Relaxed point defects in Lu2Hf2O7 (C2/m)

Each is one defect in a periodic cell, named by the atoms that it adds and removes. Nearby atoms may have rearranged, and its site needn't be the most stable one. Unless it was free, the lattice is the bulk crystal's, which may come from another functional.

One interstitial C atom (CHf30Lu30O105), relaxed in r2SCAN:
166
Lattice="-12.6382 0 -5.4455 8.7477 0 -10.834 4.3738 -13.9471 -5.417" pbc="T T T"
O -0.011 -13.942 -19.016
O 6.762 -13.942 -18.967
Hf 1.544 -9.296 -18.443
O -0.629 -9.293 -17.736
O -1.865 -12.317 -17.371
O 1.524 -10.925 -17.361
O 1.526 -7.669 -17.358
O -1.882 -6.27 -17.361
O 4.913 -12.316 -17.346
Lu 2.904 -12.178 -16.267
Lu -0.487 -11.06 -16.278
Lu 6.304 -11.069 -16.262
Lu -0.493 -7.523 -16.283
Lu 2.914 -6.427 -16.266
Lu 9.703 -12.168 -16.249
O 0.893 -12.315 -15.189
O 7.689 -12.319 -15.171
O -2.508 -10.923 -15.205
O 4.288 -10.926 -15.182
O 11.095 -10.932 -15.166
O -2.513 -7.662 -15.201
O 4.3 -7.672 -15.179
O 0.895 -6.288 -15.188
O 0.892 -3.033 -15.191
O -2.509 -1.64 -15.199
O -0.359 -9.291 -14.824
O 6.447 -9.304 -14.805
O -3.764 -4.653 -14.823
O 3.046 -4.666 -14.804
Hf -2.535 -9.291 -14.124
Hf 4.271 -9.3 -14.097
Hf 11.077 -9.295 -14.094
Hf 0.872 -4.66 -14.106
Hf -2.535 -0.003 -14.129
O -4.383 -9.299 -13.578
O 2.422 -9.288 -13.557
O -0.978 -4.664 -13.57
O 5.831 -13.931 -13.527
O 9.23 -9.299 -13.545
O 5.827 -4.665 -13.543
Hf 3.978 -13.944 -12.995
Hf -6.229 -9.292 -13.027
Hf 0.572 -9.284 -13.019
Hf 7.381 -9.299 -13.003
Hf -2.824 -4.658 -13.021
Hf 3.978 -4.663 -13.001
Hf -6.223 -0.003 -13.033
Hf 0.547 -0.002 -13.007
O 1.804 -13.943 -12.3
O -1.604 -9.274 -12.322
O 5.208 -9.311 -12.295
O -4.997 -4.658 -12.312
O 1.801 -4.66 -12.3
O 8.607 -4.648 -12.291
O -1.615 -0.002 -12.312
O 5.182 -0.013 -12.306
O -2.841 -12.312 -11.954
O -6.256 -10.923 -11.951
O -6.253 -7.658 -11.953
O -6.212 -1.639 -11.958
O 3.942 -12.305 -11.929
O 0.542 -10.912 -11.938
O 7.366 -10.931 -11.922
O 0.552 -7.661 -11.929
O 7.356 -7.672 -11.92
O -2.848 -6.283 -11.937
O 3.954 -6.294 -11.921
O -2.838 -3.032 -11.935
O 3.954 -3.035 -11.916
O 0.542 -1.638 -11.932
O 7.344 -1.638 -11.922
Lu -4.87 -12.192 -10.881
Lu 8.765 -12.176 -10.857
Lu -1.486 -11.036 -10.87
Lu -4.864 -6.422 -10.854
Lu -4.846 -2.898 -10.853
Lu -8.22 -1.811 -10.893
Lu 1.912 -12.171 -10.845
Lu 5.349 -11.083 -10.845
Lu -1.461 -7.52 -10.847
Lu 5.34 -7.545 -10.838
Lu 1.939 -6.425 -10.837
Lu 8.74 -6.415 -10.839
Lu 1.93 -2.89 -10.849
Lu 8.74 -2.893 -10.828
Lu -1.463 -1.771 -10.848
Lu 5.322 -1.782 -10.823
O 6.741 -12.365 -9.774
O -6.894 -12.33 -9.807
O -0.142 -12.287 -9.776
O -3.501 -10.92 -9.791
O -3.482 -7.669 -9.771
O 3.319 -7.696 -9.767
O -6.875 -6.296 -9.767
O -0.075 -6.276 -9.753
O 6.717 -6.283 -9.751
O -6.86 -3.052 -9.791
O -0.079 -3.021 -9.759
O -3.473 -1.638 -9.766
O 3.309 -1.63 -9.761
O 3.338 -10.972 -9.737
O 6.72 -3.026 -9.75
O 1.935 -13.899 -9.394
O -8.138 -9.3 -9.414
O -1.337 -9.288 -9.397
O 5.477 -9.317 -9.387
O -4.716 -4.662 -9.39
O 2.076 -4.653 -9.385
O -8.099 -0.008 -9.43
O -1.323 -0.001 -9.39
O 5.473 -0.002 -9.389
Hf -0.146 -13.929 -8.71
Hf -3.509 -9.3 -8.694
Hf 3.299 -9.323 -8.679
Hf -6.894 -4.667 -8.688
Hf 6.701 -4.656 -8.666
Hf -0.097 -4.645 -8.669
Hf -3.49 -0.001 -8.693
Hf 3.296 -0.004 -8.674
O -5.356 -9.292 -8.15
O 1.446 -9.314 -8.15
O -8.734 -4.68 -8.118
O -1.944 -4.654 -8.132
O 4.857 -4.629 -8.111
O -5.336 -0.005 -8.149
O 5.025 -13.814 -7.66
Hf -0.4 -9.301 -7.596
Hf -10.592 -4.64 -7.612
Hf -3.788 -4.649 -7.582
Hf 3.002 -4.628 -7.584
Hf -7.178 -0.007 -7.593
O -2.574 -9.303 -6.888
O 4.232 -9.29 -6.879
O -5.959 -4.661 -6.886
O 0.839 -4.627 -6.864
O -9.321 -0.024 -6.905
O 4.25 -0.007 -6.878
O 2.972 -2.964 -6.558
O 2.939 -12.266 -6.549
O -0.426 -10.93 -6.51
O -0.411 -7.671 -6.515
O -3.811 -6.283 -6.508
O 2.993 -6.252 -6.49
O -10.633 -3.007 -6.533
O -3.806 -3.018 -6.498
O -7.196 -1.64 -6.518
O -0.409 -1.62 -6.491
Lu 4.358 -11.065 -5.431
Lu -2.43 -7.539 -5.43
Lu 4.37 -7.525 -5.421
Lu 0.969 -6.407 -5.425
Lu -5.832 -2.903 -5.429
Lu 0.998 -2.847 -5.379
Lu -9.228 -1.775 -5.445
Lu -2.434 -1.749 -5.405
O -1.059 -3.047 -4.356
O 2.351 -7.669 -4.344
O -1.045 -6.297 -4.338
O -4.487 -1.631 -4.343
O 2.558 -1.84 -4.21
O 1.104 -4.653 -3.963
O -9.113 -0.003 -3.99
C 0.279 -0.357 -3.416
Hf -1.074 -4.664 -3.263
Hf 2.467 -0.076 -3.323
Hf -1.494 -0.006 -2.145

One interstitial C atom (CHf30Lu30O105, charge -2), loosely relaxed in r2SCAN:
166
Lattice="-12.6382 0 -5.4455 8.7477 0 -10.834 4.3738 -13.9471 -5.417" pbc="T T T"
Hf 4.985 -13.926 -18.44
Hf 1.568 -9.284 -18.427
O 2.811 -13.936 -17.742
O -0.595 -9.302 -17.708
O -1.855 -12.312 -17.373
O 4.963 -12.285 -17.362
O 1.551 -10.924 -17.361
O 1.562 -7.669 -17.325
O -1.808 -6.348 -17.331
Lu -3.868 -12.174 -16.304
Lu 2.941 -12.173 -16.289
Lu 9.774 -12.164 -16.28
Lu -0.472 -11.073 -16.279
Lu 6.34 -11.02 -16.258
Lu -0.45 -7.554 -16.232
Lu -3.861 -6.457 -16.235
Lu 2.936 -6.394 -16.249
O 0.921 -12.309 -15.201
O 7.702 -12.294 -15.2
O -2.489 -10.929 -15.196
O 4.309 -10.909 -15.183
O 0.922 -6.287 -15.152
O 0.897 -3.004 -15.185
O -2.454 -1.68 -15.159
O 11.13 -10.896 -15.138
O -2.453 -7.683 -15.135
O 4.299 -7.643 -15.14
O -3.726 -13.922 -14.823
O 3.07 -13.932 -14.838
O 9.868 -13.901 -14.792
O -0.328 -9.331 -14.787
O 6.461 -9.26 -14.782
O -3.754 -4.7 -14.788
O 3.036 -4.628 -14.81
Hf 0.886 -13.937 -14.12
Hf 7.722 -13.938 -14.14
Hf -2.511 -9.319 -14.083
Hf 4.289 -9.288 -14.085
Hf 11.101 -9.27 -14.064
Hf 0.882 -4.636 -14.099
Hf -2.52 -0.032 -14.129
O 5.782 -4.839 -13.652
O -0.965 -13.918 -13.572
O 5.861 -13.921 -13.586
O -4.365 -9.285 -13.558
O 2.444 -9.301 -13.525
O 9.256 -9.288 -13.502
O -0.963 -4.658 -13.548
O -4.333 -0.004 -13.476
Hf -2.813 -13.923 -13.015
Hf 4.018 -13.903 -13.033
Hf -6.216 -9.276 -13.01
Hf 0.595 -9.293 -12.985
Hf 7.402 -9.301 -12.982
Hf 3.988 -4.67 -13.011
Hf -2.813 -4.641 -13.01
Hf -6.208 0 -13.039
C 7.236 -2.131 -12.583
O -4.998 -13.923 -12.315
O 1.827 -13.908 -12.338
O 8.621 -13.942 -12.3
O -1.587 -9.284 -12.276
O 5.216 -9.298 -12.281
O 1.796 -4.666 -12.295
O -4.981 -4.64 -12.284
O 8.704 -4.806 -12.232
O 3.949 -3.042 -11.956
O -2.832 -12.294 -11.922
O 3.986 -12.285 -11.931
O 7.36 -10.951 -11.948
O -6.228 -10.897 -11.925
O 0.545 -10.929 -11.931
O 0.573 -7.67 -11.889
O -6.228 -7.647 -11.928
O -2.828 -6.266 -11.912
O 3.949 -6.285 -11.893
O -2.831 -3.002 -11.938
O -6.247 -1.627 -11.941
O 0.589 -1.614 -11.941
O 7.382 -7.732 -11.833
O 7.597 -1.096 -11.31
Lu 5.47 -1.781 -10.969
Lu 1.954 -12.168 -10.853
Lu -4.856 -2.867 -10.86
Lu 1.983 -2.866 -10.854
Lu 8.716 -2.912 -10.906
Lu -1.437 -1.751 -10.867
Lu -8.263 -1.739 -10.86
Lu -4.86 -12.164 -10.842
Lu 5.356 -11.054 -10.817
Lu -1.456 -11.047 -10.81
Lu -8.264 -7.51 -10.847
Lu -1.446 -7.514 -10.826
Lu 5.35 -7.532 -10.821
Lu -4.849 -6.396 -10.837
Lu 1.955 -6.4 -10.815
O -6.889 -12.347 -9.803
O -0.071 -12.29 -9.753
O 3.306 -10.866 -9.798
O -6.86 -6.27 -9.764
O -6.879 -3.004 -9.768
O -0.06 -3.002 -9.771
O -3.461 -1.619 -9.78
O 3.352 -1.609 -9.805
O 6.811 -12.239 -9.743
O -3.473 -10.901 -9.744
O -3.464 -7.641 -9.737
O 3.341 -7.646 -9.715
O -0.068 -6.263 -9.732
O 6.732 -6.31 -9.725
O 6.712 -3.071 -9.727
O 2.059 -13.906 -9.46
O -4.706 -13.925 -9.402
O -8.116 -9.265 -9.389
O -1.313 -9.267 -9.35
O 5.482 -9.294 -9.363
O -4.715 -4.63 -9.387
O 2.093 -4.631 -9.371
Hf -0.058 -13.941 -8.693
Hf 6.708 -13.881 -8.681
Hf -3.475 -9.269 -8.653
Hf 3.299 -9.284 -8.654
Hf 6.718 -4.671 -8.652
Hf -6.898 -4.635 -8.687
Hf -0.082 -4.618 -8.669
O 4.853 -13.701 -8.285
O -1.928 -13.929 -8.179
O -1.939 -4.612 -8.155
O -5.328 -9.277 -8.124
O 1.453 -9.208 -8.107
O -8.735 -4.689 -8.143
O 4.877 -4.71 -8.058
Hf -10.59 -4.693 -7.564
Hf -3.78 -4.613 -7.583
Hf 3.021 -4.64 -7.556
Hf -0.388 -9.206 -7.529
O 0.824 -13.85 -6.895
O 4.253 -9.265 -6.859
O -5.958 -4.645 -6.885
O 0.842 -4.617 -6.865
O -2.553 -9.218 -6.847
O -3.843 -2.944 -6.578
O 2.974 -12.228 -6.542
O -0.382 -10.833 -6.461
O -10.571 -3.06 -6.504
O 3.003 -3.003 -6.491
O -7.211 -1.614 -6.53
O -0.383 -1.559 -6.523
O -0.411 -7.587 -6.418
O -3.773 -6.207 -6.442
O 2.979 -6.245 -6.445
Lu 4.358 -11.075 -5.433
Lu -5.833 -2.863 -5.436
Lu 0.96 -2.842 -5.417
Lu -9.243 -1.763 -5.436
Lu -2.434 -1.735 -5.443
Lu -2.379 -7.41 -5.3
Lu 0.953 -6.321 -5.314
O -1.106 -3.141 -4.588
O -4.453 -1.624 -4.372
O 2.35 -1.552 -4.363
O 2.359 -7.625 -4.29
O -0.991 -6.167 -4.189
O 1.133 -4.535 -3.912
Hf -1.101 -4.437 -3.115
Hf -1.338 -0.033 -2.226

One interstitial C atom (CHf30Lu30O105, charge -1, atomic moments summing to 0.6 μB), loosely relaxed in r2SCAN:
166
Lattice="-12.6382 0 -5.4455 8.7477 0 -10.834 4.3738 -13.9471 -5.417" pbc="T T T"
Hf 4.967 -13.939 -18.437
Hf 1.559 -9.295 -18.428
O 9.588 -13.894 -17.724
O -0.606 -9.306 -17.713
O -1.86 -12.322 -17.367
O 4.946 -12.303 -17.359
O 1.541 -10.933 -17.36
O 1.555 -7.678 -17.33
O -1.818 -6.35 -17.339
Lu 2.928 -12.185 -16.284
Lu 9.745 -12.152 -16.271
Lu -0.479 -11.076 -16.276
Lu 6.322 -11.037 -16.267
Lu 2.93 -6.402 -16.257
Lu -0.454 -7.556 -16.237
Lu -3.869 -6.475 -16.245
O 0.911 -12.319 -15.2
O 7.699 -12.296 -15.187
O -2.496 -10.939 -15.194
O 4.298 -10.916 -15.189
O 4.299 -7.653 -15.154
O 0.921 -6.289 -15.159
O 0.9 -3.017 -15.187
O 11.116 -10.92 -15.127
O -2.463 -7.688 -15.146
O -2.45 -1.704 -15.149
O -3.741 -13.935 -14.826
O 3.059 -13.945 -14.833
O 9.862 -13.925 -14.804
O -0.338 -9.329 -14.798
O 6.452 -9.281 -14.795
O -3.758 -4.698 -14.8
O 3.049 -4.637 -14.805
Hf 7.699 -13.933 -14.119
Hf -2.521 -9.322 -14.091
Hf 4.28 -9.295 -14.092
Hf 11.09 -9.281 -14.065
Hf 0.881 -4.645 -14.1
Hf -2.524 -0.044 -14.13
O -0.973 -13.933 -13.572
O 5.843 -13.94 -13.588
O -4.375 -9.299 -13.566
O 5.809 -4.77 -13.58
O -0.966 -4.661 -13.553
O 2.436 -9.303 -13.532
O 9.243 -9.293 -13.518
O -4.35 -0.027 -13.513
Hf -2.82 -13.937 -13.017
Hf 3.999 -13.922 -13.028
Hf -6.225 -9.287 -13.016
Hf 0.584 -9.291 -12.999
Hf 7.389 -9.309 -12.993
Hf 3.987 -4.662 -13.001
Hf -2.816 -4.649 -13.012
Hf -6.214 -0.003 -13.036
O -5.006 -13.943 -12.321
O 1.821 -13.925 -12.335
O 8.616 -13.943 -12.302
O -1.596 -9.286 -12.287
O 5.209 -9.306 -12.288
O 1.803 -4.653 -12.294
O -4.993 -4.643 -12.308
O -1.577 -0.002 -12.326
O 8.695 -4.804 -12.249
O -6.253 -1.635 -11.953
O -2.849 -12.306 -11.934
O 3.974 -12.294 -11.943
O 7.358 -10.952 -11.943
O -6.241 -10.911 -11.93
O 0.532 -10.928 -11.944
O -6.236 -7.658 -11.934
O 0.561 -7.664 -11.909
O 7.368 -7.725 -11.859
O -2.839 -6.271 -11.92
O 3.949 -6.284 -11.9
O -2.838 -3.016 -11.937
O 3.961 -3.023 -11.941
O 0.576 -1.624 -11.939
O 7.661 -1.13 -11.416
Lu 1.941 -12.16 -10.88
Lu 8.762 -12.179 -10.85
Lu 8.756 -2.955 -10.852
Lu -4.861 -2.878 -10.864
Lu 1.962 -2.875 -10.851
Lu -1.448 -1.764 -10.863
Lu 5.376 -1.754 -10.889
Lu -4.87 -12.18 -10.85
Lu -1.472 -11.053 -10.833
Lu 5.348 -11.065 -10.829
Lu -8.263 -7.517 -10.85
Lu -1.457 -7.52 -10.837
Lu 5.341 -7.541 -10.826
Lu -4.858 -6.402 -10.849
Lu 1.947 -6.411 -10.825
O -6.902 -12.366 -9.812
O -0.09 -12.298 -9.768
O 6.784 -12.268 -9.753
O -3.485 -10.915 -9.759
O 3.31 -10.904 -9.781
O -3.477 -7.655 -9.755
O -6.864 -6.274 -9.769
O 6.704 -3.07 -9.793
O -6.88 -3.008 -9.774
O -0.064 -3.01 -9.77
O -3.471 -1.63 -9.782
O 3.359 -1.612 -9.795
O 3.327 -7.667 -9.734
O -0.073 -6.272 -9.744
O 6.728 -6.314 -9.728
O 2.046 -13.881 -9.465
O -4.713 -13.943 -9.407
O -8.123 -9.283 -9.395
O -1.326 -9.279 -9.372
O 5.475 -9.305 -9.371
O -4.718 -4.635 -9.392
O 2.087 -4.638 -9.38
Hf -0.082 -13.938 -8.695
Hf 6.712 -13.907 -8.688
Hf -3.49 -9.283 -8.671
Hf 3.297 -9.3 -8.66
Hf 6.707 -4.667 -8.674
Hf -6.894 -4.64 -8.693
Hf -0.088 -4.633 -8.677
Hf -3.497 0 -8.703
O 4.846 -13.763 -8.262
O -1.935 -13.939 -8.151
O -1.941 -4.626 -8.151
O -5.34 -9.295 -8.134
O 1.446 -9.246 -8.125
O -8.731 -4.683 -8.143
O 4.867 -4.678 -8.101
Hf 3.013 -13.862 -7.673
Hf -0.396 -9.242 -7.56
Hf -10.581 -4.706 -7.579
Hf -3.783 -4.624 -7.587
Hf 3.017 -4.647 -7.569
O 4.244 -9.273 -6.863
O -2.564 -9.248 -6.864
O -5.959 -4.644 -6.888
O 0.843 -4.636 -6.873
O 2.938 -12.175 -6.563
O -0.405 -10.873 -6.489
O -0.412 -7.624 -6.452
O 2.988 -6.26 -6.468
O -3.787 -6.236 -6.474
O -10.59 -3.066 -6.516
O -3.827 -2.973 -6.547
O 3.002 -3.01 -6.503
O -7.211 -1.623 -6.525
O -0.39 -1.583 -6.517
Lu 4.36 -11.064 -5.421
Lu -2.402 -7.462 -5.354
Lu 0.964 -6.364 -5.359
Lu -5.829 -2.873 -5.435
Lu 0.969 -2.864 -5.427
Lu -9.236 -1.778 -5.443
Lu 4.374 -1.752 -5.418
Lu -2.428 -1.745 -5.432
O -1.075 -3.115 -4.515
O -4.451 -1.622 -4.359
O 2.35 -1.585 -4.355
O 2.359 -7.644 -4.305
O -1.017 -6.214 -4.248
O 1.133 -4.589 -3.932
Hf -1.074 -4.539 -3.167
C -1.411 -2.043 -1.715
